Relaxed surfaces of CsZnInTe3 (C2/c)

Miller indices refer to the conventional cell with roughly a = 12.2 Å, b = 12.2 Å, c = 24.3 Å, beta = 97.3°. A slab's termination, or an adsorbate's site, needn't be the most stable one. Unless it was free, the lattice is the bulk crystal's, which may come from another functional.

A (001) slab (8 Cs, 8 In, 24 Te and 8 Zn atoms), relaxed in r2SCAN+rVV10:
48
Lattice="8.6846 0 0 0 8.6846 0 0 0 37.8523" pbc="T T F"
Te 0.001 1.093 8.118
Te 8.683 5.42 8.116
Cs 4.338 1.089 9.012
Cs 4.339 5.426 9.006
In -0.001 3.257 9.87
In 0 7.598 9.85
Te 2.32 3.258 11.43
Te 6.362 3.257 11.427
Te 2.315 7.599 11.413
Te 6.367 7.599 11.411
Zn 2.155 1.098 12.937
Zn 6.527 1.098 12.935
Zn 2.155 5.416 12.939
Zn 6.527 5.416 12.936
Te 8.683 0.905 14.447
Te 8.682 5.609 14.449
Te 4.342 0.912 14.456
Te 4.342 5.601 14.457
In 4.342 3.256 15.936
In 8.683 3.256 15.919
Cs 2.17 7.6 17.01
Cs 6.512 7.6 17.017
Te 2.164 3.256 17.688
Te 6.518 3.254 17.689
Te 0.006 7.599 20.165
Te 4.336 7.6 20.163
Cs -0.001 3.254 20.842
Cs 4.342 3.254 20.835
In 2.171 7.598 21.934
In 6.513 7.598 21.916
Te 2.172 1.265 23.405
Te 6.513 1.257 23.397
Te 2.172 5.245 23.403
Te 6.512 5.253 23.395
Zn 0.015 1.071 24.915
Zn 4.327 1.071 24.917
Zn 0.015 5.439 24.913
Zn 4.327 5.439 24.916
Te 4.487 3.255 26.441
Te 8.539 3.256 26.439
Te 4.493 7.597 26.425
Te 8.534 7.597 26.423
In 2.17 3.256 28.002
In 2.17 7.597 27.982
Cs 6.517 1.081 28.84
Cs 6.515 5.428 28.846
Te 2.169 1.077 29.734
Te 2.171 5.434 29.736

A (110) slab (16 Cs, 16 In, 48 Te and 16 Zn atoms), relaxed in r2SCAN+rVV10:
96
Lattice="8.6846 0 0 -2.1697 24.061 0 0 0 33.2501" pbc="T T F"
Te 1.089 4.739 8.249
Te 5.428 4.714 8.241
Te 1.005 10.808 8.512
Cs 5.614 10.427 8.629
Zn 3.253 5.871 9.164
Zn 7.607 5.858 9.168
Te -0.879 16.91 9.279
Te 3.053 16.917 9.279
In 5.427 15.804 9.82
Cs -1.094 22.341 10.47
Cs 3.27 22.352 10.485
Te 3.252 1.348 10.609
Te 7.608 1.357 10.616
In 1.09 3.112 10.557
In 5.427 3.095 10.551
In 1.073 9.29 10.708
Cs 1.091 13.927 10.824
Te 3.432 7.721 10.893
Te 7.427 7.683 10.923
Te 5.417 13.385 11.212
Zn -1.067 17.961 11.659
Zn 3.241 17.959 11.663
Te 5.429 19.525 11.696
Te 1.088 19.565 11.698
Zn 3.257 6.033 12.933
Te 1.097 4.49 12.971
Te 5.421 4.454 12.968
Zn 7.604 6.002 12.958
Cs 5.429 10.093 13.211
Te 1.078 10.717 13.158
In 5.43 14.841 13.639
Te -0.896 16.311 13.713
Te 3.072 16.312 13.719
In 1.087 20.824 14.18
In 5.43 20.792 14.17
Te -1.094 22.586 14.402
Te 3.269 22.587 14.408
Cs 3.256 1.719 14.766
Cs 7.602 1.732 14.762
Te 3.434 7.365 15.205
Te 7.421 7.36 15.212
In 1.084 8.849 15.22
Cs 1.087 13.595 15.59
Te 5.432 12.92 15.661
Zn -1.103 17.609 15.985
Zn 3.277 17.609 15.993
Te 1.086 19.116 16.355
Te 5.43 19.105 16.367
Te 1.085 4.173 16.883
Te 5.428 4.162 16.895
Zn 3.238 5.669 17.257
Zn 7.618 5.669 17.265
Te 1.083 10.358 17.589
Cs 5.428 9.683 17.66
In 5.431 14.428 18.03
Te -0.906 15.918 18.038
Te 3.081 15.913 18.045
Cs -1.087 21.546 18.488
Cs 3.259 21.558 18.484
Te 3.246 0.691 18.842
Te 7.609 0.692 18.848
In 1.085 2.486 19.08
In 5.428 2.454 19.07
Te 3.443 6.966 19.531
Te 7.411 6.967 19.537
In 1.085 8.437 19.611
Cs 1.086 13.185 20.039
Te 5.437 12.561 20.092
Zn 3.257 17.245 20.317
Zn -1.089 17.276 20.292
Te 1.094 18.824 20.282
Te 5.418 18.788 20.279
Te 5.427 3.713 21.552
Te 1.086 3.753 21.554
Zn 3.274 5.319 21.587
Zn 7.581 5.317 21.591
Te 1.098 9.892 22.038
Te -0.912 15.594 22.327
Cs 5.424 9.351 22.426
Te 3.083 15.557 22.357
In 5.442 13.987 22.542
Te -1.093 21.921 22.634
Te 3.263 21.93 22.641
In 1.088 20.183 22.699
In 5.424 20.166 22.693
Cs 3.245 0.926 22.765
Cs 7.609 0.937 22.78
In 1.087 7.473 23.43
Te 3.462 6.361 23.971
Te 7.394 6.368 23.971
Zn -1.092 17.419 24.082
Zn 3.262 17.407 24.086
Cs 0.901 12.851 24.621
Te 5.51 12.47 24.738
Te 5.425 18.539 25.002
Te 1.087 18.564 25.009
